Relaxed point defects in Y2Ir6Si (Fm-3m)

Each is one defect in a periodic cell, named by the atoms that it adds and removes. Nearby atoms may have rearranged, and its site needn't be the most stable one. Unless it was free, the lattice is the bulk crystal's, which may come from another functional.

One Y vacancy (Ir36Si6Y11), relaxed in r2SCAN:
53
Lattice="8.4379 -4.2189 4.2189 8.4379 4.2189 -4.2189 -4.2189 4.2189 8.4379" pbc="T T T"
Y 6.329 2.112 -2.112
Ir 8.478 4.26 -1.907
Si 0.019 0.011 0.018
Ir 2.314 0.04 0.04
Ir 6.129 0.008 0.004
Si 8.43 0.008 -0.002
Ir 10.729 0 0
Ir 4.181 1.913 0.041
Ir 12.661 1.93 -0.001
Ir 8.444 2.308 -0.005
Si 4.205 4.207 0.012
Ir 6.511 4.231 -0.012
Ir 4.183 0.038 1.915
Ir 12.666 0 1.932
Ir 8.444 4.224 1.911
Y 6.331 -2.1 2.126
Y 10.544 -2.107 2.108
Y 6.335 2.11 2.109
Y 10.557 2.108 2.11
Y 6.329 6.331 2.107
Ir 8.445 -0.005 2.302
Ir 4.181 4.178 2.306
Ir 1.918 0.036 4.183
Si 4.213 0.01 4.209
Ir 6.517 -0.009 4.228
Ir 0.04 1.907 4.178
Ir 8.445 1.917 4.224
Ir 4.183 2.304 4.181
Ir 12.666 2.287 4.219
Si 0.019 4.201 4.208
Ir 2.314 4.179 4.179
Ir 6.129 4.215 4.211
Si 8.43 4.221 4.211
Ir 10.729 4.219 4.219
Ir 4.206 6.143 4.202
Ir 8.478 -1.911 4.259
Ir 10.348 -0.037 4.255
Ir 8.478 -0.04 6.13
Ir 4.213 4.212 6.133
Y 6.324 -2.108 6.327
Y 2.105 2.112 6.332
Y 6.331 2.093 6.319
Y 10.544 2.111 6.326
Y 6.324 6.325 6.326
Ir 4.223 0.001 6.508
Ir -0.013 4.236 6.514
Ir 8.437 4.218 6.509
Ir 6.156 0.007 8.449
Ir 4.218 1.928 8.439
Ir -0.006 2.305 8.445
Ir 8.433 2.283 8.445
Ir 10.375 4.208 8.431
Ir 4.214 -0.008 10.374
